Relaxed structures from a DFT study of these cases:
- MoO2Cl2 adsorbed on a full inhibitor layer of 1,2-ethanedithiol (bound by ethanedithiol + OH* → C2H5S2* + H2O; 2.7 per nm²) on amorphous Al2O3 with 7.2 OH per nm²
- the reaction [C2H5S2]* + MoO2Cl2 → Cl* + [C2H5S2]MoO2Cl at a full inhibitor layer of 1,2-ethanedithiol (bound by ethanedithiol + OH* → C2H5S2* + H2O; 2.7 per nm²) on amorphous Al2O3 with 7.2 OH per nm²
- the reaction O-H* + MoO2Cl2 → O-MoO2Cl* + HCl at a full inhibitor layer of 1,2-ethanedithiol (bound by ethanedithiol + OH* → C2H5S2* + H2O; 2.7 per nm²) on amorphous Al2O3 with 7.2 OH per nm²
- MoO2Cl2 adsorbed on a full inhibitor layer of 1,2-ethanedithiol (bound by ethanedithiol + OH* → C2H5S2* + H2O; 2.7 per nm²), less one molecule per cell, on amorphous Al2O3 with 7.2 OH per nm²
- the reaction [C2H5S2]* + MoO2Cl2 → Cl* + [C2H5S2]MoO2Cl at a full inhibitor layer of 1,2-ethanedithiol (bound by ethanedithiol + OH* → C2H5S2* + H2O; 2.7 per nm²), less one molecule per cell, on amorphous Al2O3 with 7.2 OH per nm²
- the reaction O-H* + MoO2Cl2 → O-MoO2Cl* + HCl at a full inhibitor layer of 1,2-ethanedithiol (bound by ethanedithiol + OH* → C2H5S2* + H2O; 2.7 per nm²), less one molecule per cell, on amorphous Al2O3 with 7.2 OH per nm²

They can include metastable forms and reference structures, such as a clean host or a free molecule. Learned potentials proposed many of the starting structures, and made any amorphous part.

A slab (Al36C6Cl2H26MoO60S6), relaxed in r2SCAN+rVV10 with the first 52 atoms held:
137
Lattice="10.3634 0 0 -0.0736 10.699 0 0 0 27.5" pbc="T T F"
H 0.559 4.656 6
H 9.607 0.713 6.199
H 5.632 10.403 6.731
O 0.467 5.129 6.829
O 9.748 10.666 6.761
H 9.216 6.821 7.071
O 5.081 10.394 7.52
H 5.85 3.325 7.611
H 1.074 0.032 7.696
O 8.667 6.339 7.703
O 9.895 2.857 7.856
O 7.309 9.059 7.923
O 7.394 1.112 8.008
O 5.21 2.731 8.013
O 2.407 3.369 8.13
Al 9.449 4.684 8.081
Al 1.776 5.05 8.104
O 2.843 6.349 8.106
Al 8.641 10.293 8.097
O 1.708 0.529 8.281
Al 1.059 2.227 8.485
Al 5.694 1.061 8.626
O 7.882 4.029 8.639
O 9.609 8.793 8.656
Al 8.473 2.212 8.85
Al 5.698 9.097 8.78
Al 8.071 7.672 8.858
O 3.776 9.044 9.201
Al 3.864 3.176 9.336
O 0.419 4.942 9.326
O 9.387 0.712 9.424
Al 3.141 7.388 9.432
O 4.031 1.361 9.509
O 6.329 7.542 9.528
Al 2.936 10.63 9.5
O 5.972 10.427 9.972
Al 6.879 4.149 10.114
O 0.801 2.328 10.245
O 5.134 4.168 10.174
Al 10.305 8.272 10.16
O 1.593 7.613 10.329
O 9.011 7.104 10.36
O 7.605 2.534 10.503
O 2.728 4.054 10.619
Al 0.226 0.58 10.739
O 4.096 6.629 10.674
Al 0.954 4.024 10.781
O 1.936 10.629 10.955
O 7.274 5.504 11.122
Al 5.875 6.843 11.183
O 9.971 9.604 11.252
Al 4.009 4.947 11.604
Al 5.935 10.125 11.645
Al 8.89 5.913 11.729
O 10.029 4.506 11.938
Al 8.034 1.841 12.094
Al 1.978 7.248 12.072
O 9.753 1.322 12.223
O 6.395 8.465 12.209
O 4.417 10.53 12.475
O 6.889 0.599 12.6
O 2.472 5.639 12.563
O 5.223 5.979 12.606
O 4.619 3.544 12.679
O 0.281 7.439 12.674
Al 2.605 10.371 12.682
Al 10.101 9.15 12.923
O 2.699 8.544 13.045
O 2.392 1.474 13.155
O 7.764 3.179 13.205
Al 0.625 1.333 13.496
O 8.572 5.898 13.532
O 0.86 10.306 13.597
Al 3.543 2.646 13.725
Al 6.094 3.399 13.734
Al 9.45 4.25 13.89
Al 7.088 8.529 13.912
Al 5.325 0.252 14.026
O 8.827 8.61 13.951
Al 2.205 5.324 14.308
Al 5.121 6.163 14.298
O 0.199 2.792 14.357
Al 9.929 6.959 14.402
O 5.101 1.959 14.483
O 0.48 5.4 14.499
O 2.676 3.728 14.721
H 1.018 3.186 14.776
O 3.468 6.577 14.838
O 6.447 7.185 14.827
O 6.489 9.961 14.837
O 3.718 10.091 14.823
O 6.013 4.734 14.868
Al 2.808 8.312 14.903
O 1.019 7.941 15.225
Al 7.535 5.69 15.405
O 8.547 4.176 15.52
O 8.551 1.234 15.836
H 3.65 10.279 15.782
O 8.924 6.767 15.907
H 4.819 2.645 16.043
Al 7.421 0.016 16.241
H 0.9 7.762 16.186
H 8.717 7.58 16.429
Al 8.867 2.778 16.562
H 5.496 8.327 16.626
H 2.329 2.008 16.906
H 4.384 6.034 17.04
Cl 4.543 3.346 17.129
O 6.047 0.717 17.163
S 3.166 8.613 17.236
H 0.038 9.875 17.192
C 4.898 8.083 17.503
H 1.16 0.891 17.634
S 8.154 9.151 17.649
C 1.639 1.861 17.74
S 0.402 3.218 17.724
S 6.642 5.872 17.78
C 4.943 6.591 17.788
O 7.572 2.813 17.872
H 7.285 7.025 18.089
C 9.805 9.786 18.102
H 5.29 8.653 18.348
H 3.45 10.618 18.278
H 9.742 0.081 18.539
S 0.51 7.203 18.519
Mo 6.299 1.816 18.625
H 9.63 6.708 18.65
H 4.512 6.359 18.762
C 2.376 1.959 19.071
C 0.131 8.884 19.112
H 2.788 2.957 19.222
S 3.803 0.804 19.288
H 1.106 9.311 19.36
O 7.101 0.803 19.693
H 1.694 1.752 19.895
H 9.915 8.811 20.032
Cl 5.471 3.379 20.174

A slab (Al36C6ClH25MoO60S6), relaxed in r2SCAN+rVV10 with the first 52 atoms held:
135
Lattice="10.3634 0 0 -0.0736 10.699 0 0 0 27.5" pbc="T T F"
H 0.559 4.656 6
H 9.607 0.713 6.199
H 5.632 10.403 6.731
O 0.467 5.129 6.829
O 9.748 10.666 6.761
H 9.216 6.821 7.071
O 5.081 10.394 7.52
H 5.85 3.325 7.611
H 1.074 0.032 7.696
O 8.667 6.339 7.703
O 9.895 2.857 7.856
O 7.309 9.059 7.923
O 7.394 1.112 8.008
O 5.21 2.731 8.013
O 2.407 3.369 8.13
Al 9.449 4.684 8.081
Al 1.776 5.05 8.104
O 2.843 6.349 8.106
Al 8.641 10.293 8.097
O 1.708 0.529 8.281
Al 1.059 2.227 8.485
Al 5.694 1.061 8.626
O 7.882 4.029 8.639
O 9.609 8.793 8.656
Al 8.473 2.212 8.85
Al 5.698 9.097 8.78
Al 8.071 7.672 8.858
O 3.776 9.044 9.201
Al 3.864 3.176 9.336
O 0.419 4.942 9.326
O 9.387 0.712 9.424
Al 3.141 7.388 9.432
O 4.031 1.361 9.509
O 6.329 7.542 9.528
Al 2.936 10.63 9.5
O 5.972 10.427 9.972
Al 6.879 4.149 10.114
O 0.801 2.328 10.245
O 5.134 4.168 10.174
Al 10.305 8.272 10.16
O 1.593 7.613 10.329
O 9.011 7.104 10.36
O 7.605 2.534 10.503
O 2.728 4.054 10.619
Al 0.226 0.58 10.739
O 4.096 6.629 10.674
Al 0.954 4.024 10.781
O 1.936 10.629 10.955
O 7.274 5.504 11.122
Al 5.875 6.843 11.183
O 9.971 9.604 11.252
Al 4.009 4.947 11.604
Al 5.942 10.114 11.637
Al 8.886 5.916 11.721
O 10.026 4.505 11.94
Al 8.026 1.846 12.101
Al 1.98 7.247 12.069
O 9.755 1.333 12.225
O 6.406 8.454 12.191
O 4.422 10.518 12.454
O 6.901 0.581 12.593
O 2.467 5.636 12.565
O 5.226 5.986 12.607
O 4.588 3.578 12.737
O 0.286 7.447 12.671
Al 2.614 10.384 12.688
Al 10.107 9.16 12.923
O 2.698 8.547 13.033
O 2.402 1.491 13.183
O 7.739 3.183 13.206
Al 0.63 1.348 13.497
O 8.576 5.922 13.514
O 0.863 10.318 13.598
Al 3.556 2.648 13.812
Al 6.076 3.384 13.787
Al 9.457 4.267 13.866
Al 7.094 8.512 13.886
Al 5.338 0.258 13.995
O 8.832 8.623 13.951
Al 2.208 5.323 14.311
Al 5.117 6.15 14.3
O 0.198 2.798 14.382
Al 9.933 6.967 14.389
O 5.116 1.935 14.47
O 0.482 5.407 14.494
H 1.038 3.198 14.763
O 2.655 3.732 14.793
O 3.467 6.579 14.832
O 6.448 7.179 14.815
O 6.478 9.93 14.807
O 3.704 10.092 14.792
O 5.992 4.733 14.921
Al 2.809 8.315 14.878
O 1.021 7.944 15.215
Al 7.529 5.712 15.399
O 8.545 4.214 15.467
H 3.611 10.333 15.732
O 8.482 1.25 15.757
O 8.928 6.787 15.899
H 0.907 7.751 16.173
Al 7.343 10.69 16.188
H 8.73 7.601 16.414
Al 8.749 2.797 16.482
H 5.486 8.407 16.553
O 5.974 0.61 17.097
H 1.208 1.129 17.107
H 2.222 2.592 17.07
H 4.444 6.101 17.061
H 0.112 9.813 17.061
S 3.155 8.589 17.203
C 4.918 8.17 17.45
O 7.262 2.922 17.564
C 1.493 2.03 17.657
S 8.207 9.237 17.669
S 6.698 5.978 17.799
C 5 6.695 17.784
S 0.025 3.088 17.985
H 7.349 7.146 18.028
C 9.91 9.82 17.996
H 3.282 10.455 18.169
Mo 5.926 1.989 18.269
H 5.298 8.783 18.271
H 9.913 0.15 18.359
Cl 4.422 3.725 18.354
S 0.516 7.222 18.533
H 9.616 6.789 18.697
H 4.57 6.498 18.765
C 2.04 1.68 19.032
C 0.216 8.944 19.043
S 3.608 0.738 19.115
H 1.213 9.338 19.254
H 1.31 1.104 19.602
H 2.243 2.592 19.595
O 6.499 1.509 19.769
H 10.013 8.944 19.975

A slab (Al36C6H26O58S6), relaxed in r2SCAN+rVV10 with the first 52 atoms held:
132
Lattice="10.3634 0 0 -0.0736 10.699 0 0 0 27.5" pbc="T T F"
H 0.559 4.656 6
H 9.607 0.713 6.199
H 5.632 10.403 6.731
O 0.467 5.129 6.829
O 9.748 10.666 6.761
H 9.216 6.821 7.071
O 5.081 10.394 7.52
H 5.85 3.325 7.611
H 1.074 0.032 7.696
O 8.667 6.339 7.703
O 9.895 2.857 7.856
O 7.309 9.059 7.923
O 7.394 1.112 8.008
O 5.21 2.731 8.013
O 2.407 3.369 8.13
Al 9.449 4.684 8.081
Al 1.776 5.05 8.104
O 2.843 6.349 8.106
Al 8.641 10.293 8.097
O 1.708 0.529 8.281
Al 1.059 2.227 8.485
Al 5.694 1.061 8.626
O 7.882 4.029 8.639
O 9.609 8.793 8.656
Al 8.473 2.212 8.85
Al 5.698 9.097 8.78
Al 8.071 7.672 8.858
O 3.776 9.044 9.201
Al 3.864 3.176 9.336
O 0.419 4.942 9.326
O 9.387 0.712 9.424
Al 3.141 7.388 9.432
O 4.031 1.361 9.509
O 6.329 7.542 9.528
Al 2.936 10.63 9.5
O 5.972 10.427 9.972
Al 6.879 4.149 10.114
O 0.801 2.328 10.245
O 5.134 4.168 10.174
Al 10.305 8.272 10.16
O 1.593 7.613 10.329
O 9.011 7.104 10.36
O 7.605 2.534 10.503
O 2.728 4.054 10.619
Al 0.226 0.58 10.739
O 4.096 6.629 10.674
Al 0.954 4.024 10.781
O 1.936 10.629 10.955
O 7.274 5.504 11.122
Al 5.875 6.843 11.183
O 9.971 9.604 11.252
Al 4.009 4.947 11.604
Al 5.901 10.127 11.65
Al 8.881 5.933 11.715
O 10.041 4.536 11.947
Al 8.034 1.819 12.083
Al 1.993 7.266 12.081
O 9.755 1.309 12.234
O 6.38 8.451 12.205
O 4.39 10.515 12.521
O 6.91 0.561 12.566
O 2.473 5.644 12.553
O 5.241 5.96 12.599
O 4.534 3.553 12.744
O 0.279 7.436 12.671
Al 2.546 10.377 12.692
Al 10.081 9.126 12.895
O 2.742 8.524 13.074
O 7.693 3.123 13.201
O 2.303 1.407 13.34
O 8.6 5.936 13.524
O 0.88 10.197 13.556
Al 0.399 1.179 13.736
Al 3.499 2.586 13.797
Al 6.04 3.319 13.767
Al 9.589 4.359 13.81
Al 7.081 8.497 13.886
O 8.827 8.624 13.981
Al 5.3 0.209 14.075
Al 2.257 5.343 14.293
Al 5.165 6.118 14.292
O 0.262 2.896 14.368
Al 9.953 7.009 14.426
O 5.066 1.9 14.471
O 0.538 5.479 14.505
H 1.2 3.254 14.656
O 2.621 3.725 14.769
O 3.521 6.543 14.83
O 6.488 7.147 14.821
O 6.602 10.001 14.79
O 6.033 4.686 14.892
Al 2.867 8.286 14.938
O 9.447 0.88 15.027
O 3.84 9.938 14.963
O 1.042 7.977 15.236
O 8.662 4.149 15.399
Al 7.598 5.624 15.351
Al 8.035 0.055 15.702
Al 9.228 2.54 15.878
O 8.947 6.75 15.943
H 3.8 10.215 15.903
H 1.006 7.748 16.178
H 1.649 1.26 16.33
O 7.576 1.712 16.279
H 8.621 7.567 16.391
H 5.438 8.024 16.687
H 6.889 1.956 16.909
H 3.018 3.185 17.022
H 4.401 5.665 16.973
S 3.107 8.282 17.332
C 1.621 1.58 17.377
S 8.074 9.337 17.415
H 0.098 9.765 17.401
C 4.842 7.719 17.546
S 4.403 1.339 17.551
C 2.884 2.355 17.716
S 0.144 2.618 17.724
S 6.642 5.524 17.715
C 4.93 6.214 17.753
H 1.567 0.676 17.987
H 10.259 7.426 18.143
C 9.733 9.526 18.178
H 7.281 6.489 18.427
H 5.253 8.231 18.418
H 4.187 0.516 18.592
H 2.843 2.75 18.731
H 4.495 5.923 18.709
C 10.149 8.238 18.864
H 9.696 10.361 18.879
H 0.742 8.39 19.366
S 8.891 7.737 20.095
H 9.545 6.642 20.517

A slab (Al36C6H26O58S6), relaxed in r2SCAN+rVV10 with the first 52 atoms held:
132
Lattice="10.3634 0 0 -0.0736 10.699 0 0 0 27.5" pbc="T T F"
H 0.559 4.656 6
H 9.607 0.713 6.199
H 5.632 10.403 6.731
O 0.467 5.129 6.829
O 9.748 10.666 6.761
H 9.216 6.821 7.071
O 5.081 10.394 7.52
H 5.85 3.325 7.611
H 1.074 0.032 7.696
O 8.667 6.339 7.703
O 9.895 2.857 7.856
O 7.309 9.059 7.923
O 7.394 1.112 8.008
O 5.21 2.731 8.013
O 2.407 3.369 8.13
Al 9.449 4.684 8.081
Al 1.776 5.05 8.104
O 2.843 6.349 8.106
Al 8.641 10.293 8.097
O 1.708 0.529 8.281
Al 1.059 2.227 8.485
Al 5.694 1.061 8.626
O 7.882 4.029 8.639
O 9.609 8.793 8.656
Al 8.473 2.212 8.85
Al 5.698 9.097 8.78
Al 8.071 7.672 8.858
O 3.776 9.044 9.201
Al 3.864 3.176 9.336
O 0.419 4.942 9.326
O 9.387 0.712 9.424
Al 3.141 7.388 9.432
O 4.031 1.361 9.509
O 6.329 7.542 9.528
Al 2.936 10.63 9.5
O 5.972 10.427 9.972
Al 6.879 4.149 10.114
O 0.801 2.328 10.245
O 5.134 4.168 10.174
Al 10.305 8.272 10.16
O 1.593 7.613 10.329
O 9.011 7.104 10.36
O 7.605 2.534 10.503
O 2.728 4.054 10.619
Al 0.226 0.58 10.739
O 4.096 6.629 10.674
Al 0.954 4.024 10.781
O 1.936 10.629 10.955
O 7.274 5.504 11.122
Al 5.875 6.843 11.183
O 9.971 9.604 11.252
Al 4.009 4.947 11.604
Al 5.902 10.124 11.648
Al 8.881 5.932 11.714
O 10.042 4.537 11.948
Al 8.033 1.818 12.084
Al 1.994 7.27 12.08
O 9.756 1.31 12.232
O 6.381 8.449 12.203
O 4.392 10.513 12.518
O 6.909 0.557 12.57
O 2.474 5.649 12.552
O 5.241 5.962 12.599
O 4.534 3.554 12.747
O 0.281 7.442 12.673
Al 2.547 10.384 12.694
Al 10.081 9.132 12.896
O 2.743 8.528 13.074
O 7.69 3.122 13.199
O 2.303 1.414 13.337
O 8.6 5.938 13.522
O 0.88 10.202 13.558
Al 0.399 1.184 13.738
Al 3.5 2.588 13.806
Al 6.038 3.316 13.77
Al 9.59 4.361 13.811
Al 7.08 8.492 13.884
O 8.825 8.627 13.981
Al 5.307 0.214 14.066
Al 2.256 5.352 14.291
Al 5.164 6.117 14.292
O 0.26 2.899 14.374
Al 9.951 7.012 14.423
O 5.067 1.898 14.472
O 0.538 5.485 14.505
H 1.2 3.263 14.645
O 2.62 3.737 14.762
O 3.521 6.553 14.83
O 6.487 7.145 14.822
O 6.593 9.989 14.792
O 6.032 4.686 14.891
Al 2.865 8.293 14.933
O 9.425 0.884 15.005
O 3.821 9.955 14.959
O 1.042 7.987 15.239
Al 7.596 5.623 15.35
O 8.656 4.148 15.393
Al 8.034 0.042 15.695
Al 9.193 2.532 15.874
O 8.948 6.748 15.94
H 3.752 10.292 15.875
O 7.536 1.699 16.248
H 0.992 7.764 16.181
H 2.052 2.305 16.388
H 8.625 7.564 16.393
H 5.439 7.995 16.688
H 1.424 0.693 16.805
H 6.864 1.927 16.896
H 4.408 5.632 16.993
C 1.615 1.703 17.182
S 3.109 8.234 17.344
S 8.095 9.329 17.411
H 0.117 9.79 17.471
C 4.852 7.69 17.553
S 6.654 5.5 17.711
S 0.049 2.486 17.753
C 4.943 6.186 17.765
S 4.229 0.983 17.889
H 3.801 10.361 17.957
H 10.266 7.413 18.122
C 9.735 9.512 18.217
C 2.586 1.653 18.347
H 7.299 6.448 18.443
H 5.261 8.211 18.42
H 2.771 2.661 18.721
H 4.519 5.901 18.727
C 10.149 8.204 18.866
H 9.671 10.321 18.944
H 2.196 1.058 19.172
H 0.737 8.344 19.379
S 8.885 7.664 20.073
H 9.528 6.549 20.453

A slab (Al36C6Cl2H26MoO60S6), relaxed in r2SCAN+rVV10 with the first 52 atoms held:
137
Lattice="10.3634 0 0 -0.0736 10.699 0 0 0 27.5" pbc="T T F"
H 0.559 4.656 6
H 9.607 0.713 6.199
H 5.632 10.403 6.731
O 0.467 5.129 6.829
O 9.748 10.666 6.761
H 9.216 6.821 7.071
O 5.081 10.394 7.52
H 5.85 3.325 7.611
H 1.074 0.032 7.696
O 8.667 6.339 7.703
O 9.895 2.857 7.856
O 7.309 9.059 7.923
O 7.394 1.112 8.008
O 5.21 2.731 8.013
O 2.407 3.369 8.13
Al 9.449 4.684 8.081
Al 1.776 5.05 8.104
O 2.843 6.349 8.106
Al 8.641 10.293 8.097
O 1.708 0.529 8.281
Al 1.059 2.227 8.485
Al 5.694 1.061 8.626
O 7.882 4.029 8.639
O 9.609 8.793 8.656
Al 8.473 2.212 8.85
Al 5.698 9.097 8.78
Al 8.071 7.672 8.858
O 3.776 9.044 9.201
Al 3.864 3.176 9.336
O 0.419 4.942 9.326
O 9.387 0.712 9.424
Al 3.141 7.388 9.432
O 4.031 1.361 9.509
O 6.329 7.542 9.528
Al 2.936 10.63 9.5
O 5.972 10.427 9.972
Al 6.879 4.149 10.114
O 0.801 2.328 10.245
O 5.134 4.168 10.174
Al 10.305 8.272 10.16
O 1.593 7.613 10.329
O 9.011 7.104 10.36
O 7.605 2.534 10.503
O 2.728 4.054 10.619
Al 0.226 0.58 10.739
O 4.096 6.629 10.674
Al 0.954 4.024 10.781
O 1.936 10.629 10.955
O 7.274 5.504 11.122
Al 5.875 6.843 11.183
O 9.971 9.604 11.252
Al 4.009 4.947 11.604
Al 5.885 10.113 11.638
Al 8.883 5.927 11.717
O 10.062 4.549 11.952
Al 8.014 1.809 12.091
Al 2.005 7.277 12.079
O 9.733 1.297 12.218
O 6.377 8.45 12.199
O 4.382 10.545 12.489
O 6.876 0.544 12.588
O 2.493 5.658 12.579
O 5.245 5.966 12.601
O 0.309 7.468 12.686
Al 2.547 10.396 12.688
O 4.518 3.586 12.78
Al 10.102 9.158 12.901
O 2.765 8.536 13.058
O 7.64 3.077 13.228
O 2.283 1.45 13.288
O 8.634 5.958 13.516
O 0.902 10.23 13.555
Al 0.385 1.225 13.734
Al 3.514 2.545 13.759
Al 6.026 3.336 13.815
Al 9.669 4.39 13.842
Al 7.102 8.501 13.872
Al 5.361 0.233 14.02
O 8.844 8.641 13.979
Al 2.268 5.421 14.324
Al 5.184 6.142 14.294
O 0.15 2.882 14.399
Al 9.965 7.041 14.425
O 5.048 1.901 14.478
O 0.566 5.518 14.518
O 2.619 3.727 14.76
O 6.512 7.158 14.811
O 6.604 9.979 14.798
H 1.697 3.362 14.912
O 6.014 4.708 14.924
O 3.548 6.574 14.854
Al 2.893 8.333 14.914
O 3.86 9.994 14.893
O 9.426 0.807 14.979
O 1.086 7.991 15.247
O 8.645 4.2 15.39
Al 7.601 5.655 15.381
Al 8.041 0.028 15.697
Al 9.138 2.527 15.658
O 8.969 6.779 15.942
H 3.802 10.145 15.862
O 7.522 1.706 16.181
H 1.055 7.764 16.189
H 8.665 7.59 16.411
H 5.543 8.18 16.606
H 4.792 0.873 17.119
H 7.152 1.902 17.069
H 4.4 5.879 17.07
O 1.701 4.933 17.17
S 3.233 8.527 17.295
H 4.82 2.621 17.357
S 8.167 9.367 17.449
H 0.186 9.881 17.402
C 4.964 7.935 17.494
S 2.609 1.679 17.608
Cl 10.022 2.475 17.714
S 6.655 5.637 17.73
C 4.441 1.684 17.764
C 4.998 6.445 17.785
H 0.035 7.483 18.074
C 9.844 9.58 18.178
H 5.401 8.483 18.33
Mo 1.953 3.805 18.413
H 7.378 6.552 18.429
H 4.594 6.23 18.772
C 10.295 8.279 18.817
H 7.084 0.423 18.932
H 9.795 10.381 18.917
O 3.484 4.156 19.027
C 4.923 1.464 19.182
S 6.738 1.681 19.286
H 0.898 8.435 19.298
H 4.649 0.476 19.551
H 4.508 2.215 19.851
S 9.071 7.733 20.062
Cl 0.664 4.196 20.267
H 9.724 6.613 20.414

A slab (Al36C4ClH21O58S4), relaxed in r2SCAN+rVV10 with the first 52 atoms held:
124
Lattice="10.3634 0 0 -0.0736 10.699 0 0 0 27.5" pbc="T T F"
H 0.559 4.656 6
H 9.607 0.713 6.199
H 5.632 10.403 6.731
O 0.467 5.129 6.829
O 9.748 10.666 6.761
H 9.216 6.821 7.071
O 5.081 10.394 7.52
H 5.85 3.325 7.611
H 1.074 0.032 7.696
O 8.667 6.339 7.703
O 9.895 2.857 7.856
O 7.309 9.059 7.923
O 7.394 1.112 8.008
O 5.21 2.731 8.013
O 2.407 3.369 8.13
Al 9.449 4.684 8.081
Al 1.776 5.05 8.104
O 2.843 6.349 8.106
Al 8.641 10.293 8.097
O 1.708 0.529 8.281
Al 1.059 2.227 8.485
Al 5.694 1.061 8.626
O 7.882 4.029 8.639
O 9.609 8.793 8.656
Al 8.473 2.212 8.85
Al 5.698 9.097 8.78
Al 8.071 7.672 8.858
O 3.776 9.044 9.201
Al 3.864 3.176 9.336
O 0.419 4.942 9.326
O 9.387 0.712 9.424
Al 3.141 7.388 9.432
O 4.031 1.361 9.509
O 6.329 7.542 9.528
Al 2.936 10.63 9.5
O 5.972 10.427 9.972
Al 6.879 4.149 10.114
O 0.801 2.328 10.245
O 5.134 4.168 10.174
Al 10.305 8.272 10.16
O 1.593 7.613 10.329
O 9.011 7.104 10.36
O 7.605 2.534 10.503
O 2.728 4.054 10.619
Al 0.226 0.58 10.739
O 4.096 6.629 10.674
Al 0.954 4.024 10.781
O 1.936 10.629 10.955
O 7.274 5.504 11.122
Al 5.875 6.843 11.183
O 9.971 9.604 11.252
Al 4.009 4.947 11.604
Al 5.88 10.118 11.642
Al 8.883 5.927 11.72
O 10.066 4.555 11.955
Al 8.011 1.816 12.093
Al 2.004 7.283 12.078
O 9.728 1.297 12.216
O 6.375 8.455 12.205
O 4.379 10.543 12.508
O 6.869 0.555 12.588
O 2.484 5.655 12.559
O 5.245 5.964 12.599
O 0.309 7.463 12.687
Al 2.543 10.4 12.688
O 4.497 3.593 12.802
Al 10.099 9.154 12.901
O 2.764 8.536 13.068
O 7.627 3.106 13.195
O 2.294 1.444 13.313
O 8.638 5.952 13.526
O 0.896 10.235 13.544
Al 0.373 1.225 13.735
Al 3.51 2.551 13.795
Al 6.026 3.338 13.809
Al 9.669 4.38 13.843
Al 7.101 8.514 13.882
Al 5.362 0.233 14.035
O 8.843 8.634 13.975
Al 2.271 5.402 14.289
Al 5.189 6.14 14.291
O 0.178 2.891 14.371
Al 9.967 7.044 14.43
O 5.054 1.904 14.497
O 0.576 5.52 14.544
O 2.597 3.722 14.809
O 3.542 6.55 14.84
O 6.513 7.161 14.811
O 6.62 9.998 14.805
H 1.653 3.359 14.895
O 6.025 4.71 14.919
Al 2.894 8.317 14.923
O 3.892 9.961 14.936
O 9.432 0.825 14.994
O 1.074 8.018 15.236
O 8.658 4.187 15.388
Al 7.619 5.647 15.358
Al 8.051 0.049 15.722
Al 9.24 2.545 15.747
O 8.967 6.783 15.947
H 3.878 10.095 15.907
O 7.57 1.733 16.21
H 1.012 7.859 16.19
H 8.653 7.595 16.411
H 5.523 8.074 16.665
H 7.023 2.012 16.946
H 4.423 5.747 17.019
S 3.2 8.409 17.306
C 4.922 7.804 17.531
S 8.131 9.375 17.461
H 0.14 9.936 17.463
Cl 0.008 2.52 17.583
S 6.669 5.571 17.725
C 4.976 6.303 17.775
H 0.022 7.533 18.103
C 9.788 9.614 18.221
H 7.341 6.511 18.44
H 5.339 8.331 18.389
H 4.55 6.047 18.745
C 10.257 8.317 18.853
H 9.711 10.409 18.962
H 0.849 8.484 19.35
S 9.03 7.73 20.076
H 9.729 6.652 20.467

A molecule (C2ClH5MoO2S2), relaxed in r2SCAN+rVV10:
13
C2ClH5MoO2S2
S 1.639 -1.351 2.051
C 0.222 -1.127 0.935
C 0.656 -0.552 -0.399
S -0.79 -0.327 -1.533
H 2.216 -2.355 1.371
H -0.439 -0.431 1.451
H -0.31 -2.069 0.807
H 1.187 0.391 -0.27
H 1.318 -1.233 -0.935
Mo -1.393 1.803 -0.929
O -1.229 1.905 0.749
O -3.006 2 -1.362
Cl -0.07 3.343 -1.935

A molecule (C2ClH5MoO2S2), relaxed in r2SCAN+rVV10:
13
C2ClH5MoO2S2
S 0.496 0.555 1.436
C 0.666 -1.128 0.782
C 0.898 -1.131 -0.71
S -0.344 -0.223 -1.694
H 1.602 1.064 0.864
H -0.278 -1.613 1.038
H 1.474 -1.642 1.305
H 1.875 -0.705 -0.949
H 0.883 -2.157 -1.082
Mo -1.529 1.323 -0.378
O -2.474 0.59 0.816
O -2.544 1.688 -1.674
Cl -0.724 3.381 0.244

A molecule (C2ClH5MoO2S2), relaxed in r2SCAN+rVV10:
13
C2ClH5MoO2S2
S -0.034 -1.121 1.16
C 0.592 0.566 1.447
C 0.971 1.211 0.125
S -0.415 1.304 -1.05
H -1.274 -0.941 1.633
H 1.463 0.496 2.099
H -0.183 1.134 1.957
H 1.298 2.239 0.291
H 1.79 0.668 -0.35
Mo -0.845 -0.935 -1.613
O 0.626 -1.678 -1.967
O -1.619 -0.552 -3.062
Cl -2.371 -2.392 -0.671
